Relaxed crystal structures

In2RuO5 (P-3m1), relaxed in r2SCAN:
{"group": "P-3m1", "cell": {"a": 3.252, "c": 11.061}, "sites": [["In", "2d", "1/3", "2/3", 0.3657], ["Ru", "1a", 0, 0, 0], ["O", "1b", 0, 0, 0.5], ["O", "2d", "1/3", "2/3", 0.0711], ["O", "2d", "1/3", "2/3", 0.7082]]}

In2RuO5 (Pnma), relaxed in r2SCAN:
{"group": "Pnma", "cell": {"a": 7.243, "b": 3.576, "c": 14.879}, "sites": [["In", "4c", 0.0867, 0.25, 0.0911], ["In", "4c", 0.3415, 0.75, 0.2383], ["Ru", "4c", 0.114, 0.25, 0.4294], ["O", "4c", 0.2793, 0.25, 0.3287], ["O", "4c", 0.3512, 0.25, 0.5023], ["O", "4c", 0.3773, 0.25, 0.1506], ["O", "4c", 0.0767, 0.75, 0.1818], ["O", "4c", 0.0661, 0.75, 0.4562]]}

In2RuO5 (C2/c), relaxed in r2SCAN:
{"group": "C2/c", "cell": {"a": 10.986, "b": 5.312, "c": 7.268, "beta": 112}, "sites": [["In", "8f", 0.1389, 0.5005, 0.247], ["Ru", "4a", 0, 0, 0], ["O", "4e", 0, 0.8168, 0.25], ["O", "8f", 0.9169, 0.3243, 0.0366], ["O", "8f", 0.1724, 0.1485, 0.1363]]}

In2RuO5 (C2/c), relaxed in r2SCAN:
{"group": "C2/c", "cell": {"a": 16.076, "b": 5.173, "c": 5.56, "beta": 125.5}, "sites": [["In", "8f", 0.0757, 0.7438, 0.1013], ["Ru", "4d", 0.25, 0.75, 0], ["O", "4e", 0, 0.5527, 0.25], ["O", "8f", 0.1016, 0.1152, 0.2802], ["O", "8f", 0.2119, 0.5449, 0.2323]]}

In2RuO5 (C2/m), relaxed in r2SCAN:
{"group": "C2/m", "cell": {"a": 14.611, "b": 3.293, "c": 9.228, "beta": 114.49}, "sites": [["In", "4i", 0.341, 0, 0.9672], ["In", "4i", 0.6367, 0, 0.6167], ["Ru", "4i", 0.9482, 0, 0.7225], ["O", "4i", 0.7324, 0, 0.8604], ["O", "4i", 0.0669, 0, 0.9145], ["O", "4i", 0.502, 0, 0.6476], ["O", "4i", 0.1592, 0, 0.5037], ["O", "4i", 0.3895, 0, 0.7801]]}

In2RuO5 (P-1), relaxed in r2SCAN:
{"group": "P-1", "cell": {"a": 5.763, "b": 5.513, "c": 7.41, "alpha": 88.29, "beta": 106.96, "gamma": 64.02}, "sites": [["In", "1a", 0, 0, 0], ["In", "1b", 0, 0, 0.5], ["In", "2i", 0.2919, 0.3536, 0.7173], ["Ru", "2i", 0.2308, 0.3797, 0.2091], ["O", "2i", 0.0165, 0.7797, 0.2579], ["O", "2i", 0.833, 0.4344, 0.0507], ["O", "2i", 0.1617, 0.2689, 0.4321], ["O", "2i", 0.3641, 1.011, 0.1484], ["O", "2i", 0.4004, 0.6615, 0.6681]]}

In2RuO5 (C2/m), relaxed in r2SCAN:
{"group": "C2/m", "cell": {"a": 91.833, "b": 3.22, "c": 6.571, "beta": 91.08}, "sites": [["In", "4i", 0.2367, 0, 0.1261], ["In", "4i", 0.7338, 0, 0.6122], ["In", "4i", 0.6709, 0, 0.8415], ["In", "4i", 0.168, 0, 0.3274], ["In", "4i", 0.1974, 0, 0.5892], ["In", "4i", 0.7004, 0, 0.103], ["In", "4i", 0.1046, 0, 0.5577], ["In", "4i", 0.6027, 0, 0.045], ["In", "4i", 0.6317, 0, 0.307], ["In", "4i", 0.1346, 0, 0.8177], ["Ru", "2a", 0, 0, 0], ["Ru", "2d", 0, 0.5, 0.5], ["Ru", "4i", 0.0342, 0, 0.5078], ["Ru", "4i", 0.5341, 0, 0.0083], ["Ru", "4i", 0.5685, 0, 0.5143], ["Ru", "4i", 0.0679, 0, 0.0113], ["O", "4i", 0.744, 0, 0.3341], ["O", "4i", 0.7385, 0, 0.9182], ["O", "4i", 0.22, 0, 0.5779], ["O", "4i", 0.1782, 0, 0.0492], ["O", "4i", 0.1726, 0, 0.6335], ["O", "4i", 0.6542, 0, 0.2927], ["O", "4i", 0.6901, 0, 0.3811], ["O", "4i", 0.6957, 0, 0.7971], ["O", "4i", 0.2141, 0, 0.1378], ["O", "4i", 0.6123, 0, 0.7618], ["O", "4i", 0.607, 0, 0.3506], ["O", "4i", 0.0893, 0, -0.0061], ["O", "4i", 0.1242, 0, 0.0958], ["O", "4i", 0.1299, 0, 0.5126], ["O", "4i", 0.6483, 0, 0.8537], ["O", "4i", 0.5, 0, 0.8055], ["O", "4i", 0.0132, 0, 0.5038], ["O", "4i", 0.021, 0, 0.0045], ["O", "4i", 0.5341, 0, 0.3134], ["O", "4i", 0.5342, 0, 0.7028], ["O", "4i", 0.0473, 0, 0.0136], ["O", "4i", 0.0553, 0, 0.5083], ["O", "4i", 0.5678, 0, 0.8178], ["O", "4i", 0.5689, 0, 0.2071], ["O", "4i", 0.0818, 0, 0.5269]]}

In2RuO5 (P1), relaxed in r2SCAN:
{"group": "P1", "cell": {"a": 5.762, "b": 7.868, "c": 12.995, "alpha": 95.49, "beta": 86.11, "gamma": 86.22}, "sites": [["In", "1a", 0.287, 0.143, 0], ["In", "1a", 0.7232, 0.3518, -0.0145], ["In", "1a", 0.305, 0.6492, -0.0168], ["In", "1a", 0.7331, 0.8613, 0.0014], ["In", "1a", 0.7653, 0.6804, 0.2071], ["In", "1a", 0.1988, 0.8954, 0.2117], ["In", "1a", 0.7648, 0.1806, 0.2096], ["In", "1a", 0.1996, 0.3946, 0.2055], ["In", "1a", 0.229, 0.2239, 0.4338], ["In", "1a", 0.6632, 0.4308, 0.415], ["In", "1a", 0.2156, 0.7127, 0.4177], ["In", "1a", 0.6488, 0.9252, 0.4313], ["Ru", "1a", 0.0691, 0.9378, 0.6279], ["Ru", "1a", 0.7322, 0.269, 0.6281], ["Ru", "1a", 0.4054, 0.6023, 0.6289], ["Ru", "1a", 0.5454, 0.9626, 0.7881], ["Ru", "1a", 0.2044, 0.2977, 0.7903], ["Ru", "1a", 0.8754, 0.6295, 0.7873], ["O", "1a", 0.386, 0.8951, 0.923], ["O", "1a", 0.6464, 0.1176, 0.0604], ["O", "1a", 0.0228, 0.226, 0.9099], ["O", "1a", 0.3593, 0.4136, 0.0541], ["O", "1a", 0.6789, 0.5882, 0.921], ["O", "1a", 1.0121, 0.7701, 0.0801], ["O", "1a", 0.8424, 0.4237, 0.1414], ["O", "1a", 0.1169, 0.649, 0.2685], ["O", "1a", 0.4946, 0.7727, 0.1188], ["O", "1a", 0.8199, 0.946, 0.2756], ["O", "1a", 0.1373, 0.1291, 0.149], ["O", "1a", 0.4645, 0.3023, 0.2981], ["O", "1a", 0.3076, 0.9651, 0.363], ["O", "1a", 0.5835, 0.1835, 0.4956], ["O", "1a", 0.9689, 0.3128, 0.337], ["O", "1a", 0.2912, 0.4896, 0.494], ["O", "1a", 0.5961, 0.6673, 0.3563], ["O", "1a", 0.9233, 0.8284, 0.5079], ["O", "1a", 0.0327, 0.1579, 0.5628], ["O", "1a", 0.7186, 0.4932, 0.5693], ["O", "1a", 0.3756, 0.8225, 0.5555], ["O", "1a", 0.747, 0.0386, 0.6823], ["O", "1a", 0.4165, 0.3763, 0.6867], ["O", "1a", 0.0876, 0.7037, 0.6829], ["O", "1a", 0.2484, 0.0482, 0.7317], ["O", "1a", 0.9024, 0.3775, 0.7355], ["O", "1a", 0.5744, 0.7177, 0.7321], ["O", "1a", 0.4909, 0.2069, 0.8612], ["O", "1a", 0.1472, 0.5389, 0.8559], ["O", "1a", 0.8394, 0.873, 0.8471]]}

In2RuO5 (Cc), relaxed in r2SCAN:
{"group": "Cc", "cell": {"a": 9.442, "b": 25.799, "c": 5.763, "beta": 123.74}, "sites": [["In", "4a", 0.646, 0.2507, 0.446], ["In", "4a", 0.8604, 0.2484, 0.0943], ["In", "4a", 0.1526, 0.1372, 0.454], ["In", "4a", 0.362, 0.1468, 0.0939], ["In", "4a", 0.6428, 0.1454, 0.929], ["In", "4a", 0.8537, 0.1388, 0.5738], ["Ru", "4a", 0.8331, 0.0409, 0.0042], ["Ru", "4a", 0.1648, 0.0401, 0.0016], ["Ru", "4a", 0.4988, 0.0392, 0.0127], ["O", "4a", 0.6045, 0.2201, 0.7663], ["O", "4a", 0.9002, 0.2166, 0.7659], ["O", "4a", 0.2527, 0.2052, 0.7666], ["O", "4a", 0.9049, 0.1727, 0.2725], ["O", "4a", 0.1006, 0.1064, 0.7672], ["O", "4a", 0.2571, 0.1857, 0.282], ["O", "4a", 0.4081, 0.1071, 0.7823], ["O", "4a", 0.6081, 0.1762, 0.2636], ["O", "4a", 0.7433, 0.1006, 0.7508], ["O", "4a", 0.0641, 0.0731, 0.1895], ["O", "4a", 0.3987, 0.0697, 0.2121], ["O", "4a", 0.7303, 0.0763, 0.1995], ["O", "4a", 0.9249, 0.0122, 0.7874], ["O", "4a", 0.2594, 0.0122, 0.7881], ["O", "4a", 0.5939, 0.0125, 0.7971]]}

In2RuO5 (P-3c1), relaxed in r2SCAN:
{"group": "P-3c1", "cell": {"a": 5.384, "c": 22.156}, "sites": [["Ru", "2b", 0, 0, 0], ["Ru", "4d", "1/3", "2/3", 0.9046], ["In", "4d", "1/3", "2/3", 0.0717], ["In", "4d", "1/3", "2/3", 0.2132], ["In", "4c", 0, 0, 0.177], ["O", "12g", 0.3411, 0.0489, 0.0466], ["O", "12g", 0.6213, -0.0106, 0.1425], ["O", "6f", 0.2898, 0, 0.25]]}

In2RuO5 (Pnma), relaxed in r2SCAN:
{"group": "Pnma", "cell": {"a": 9.945, "b": 3.605, "c": 11.098}, "sites": [["In", "4c", 0.128, 0.25, 0.0665], ["In", "4c", 0.3631, 0.75, 0.2391], ["Ru", "4c", 0.1462, 0.25, 0.4015], ["O", "4c", -0.0052, 0.75, 0.1028], ["O", "4c", 0.2652, 0.75, 0.0599], ["O", "4c", 0.2222, 0.75, 0.4035], ["O", "4c", 0.2295, 0.25, 0.2435], ["O", "4c", -0.0218, 0.25, 0.3303]]}

In2RuO5 (C2/m), relaxed in r2SCAN:
{"group": "C2/m", "cell": {"a": 10.983, "b": 5.578, "c": 12.884, "beta": 97.82}, "sites": [["In", "4i", 0.0438, 0, 0.3828], ["In", "4i", 0.0537, 0, 0.8866], ["In", "4i", 0.3435, 0, 0.4904], ["In", "4i", 0.3441, 0, 0.9804], ["Ru", "8j", 0.2467, 0.2764, 0.75], ["O", "4g", 0, 0.2516, 0], ["O", "4h", 0, 0.2522, 0.5], ["O", "4i", 0.1098, 0, 0.2212], ["O", "4i", 0.1206, 0, 0.7254], ["O", "4i", 0.3502, 0, 0.7925], ["O", "4i", 0.3823, 0, 0.2992], ["O", "8j", 0.2055, 0.2524, 0.8984], ["O", "8j", 0.2064, 0.2361, 0.3965]]}
